Relaxed crystal structures

Hf3V2Ge3 (P63/mcm), relaxed in r2SCAN:
{"group": "P6_3/mcm", "cell": {"a": 7.718, "c": 5.236}, "sites": [["Hf", "6g", 0.2504, 0, 0.25], ["V", "4d", "1/3", "2/3", 0], ["Ge", "6g", 0.6034, 0, 0.25]]}

LiHfGe (P4/nmm), relaxed in r2SCAN:
{"group": "P4/nmm", "origin": 2, "cell": {"a": 3.733, "c": 7.342}, "sites": [["Li", "2a", 0.75, 0.25, 0], ["Hf", "2c", 0.25, 0.25, 0.3704], ["Ge", "2c", 0.25, 0.25, 0.7462]]}

LiHfGe (I4/mmm), relaxed in r2SCAN:
{"group": "I4/mmm", "cell": {"a": 3.774, "c": 14.537}, "sites": [["Li", "4c", 0, 0.5, 0], ["Hf", "4e", 0, 0, 0.3222], ["Ge", "4e", 0, 0, 0.134]]}

Hf2NiGe2 (C2/m), relaxed in r2SCAN:
{"group": "C2/m", "cell": {"a": 9.787, "b": 3.917, "c": 9.6, "beta": 117.41}, "sites": [["Hf", "4i", 0.0035, 0, 0.1744], ["Hf", "4i", 0.1865, 0, 0.606], ["Ni", "4i", 0.2844, 0, 0.1585], ["Ge", "4i", 0.349, 0, 0.9387], ["Ge", "4i", 0.471, 0, 0.6186]]}
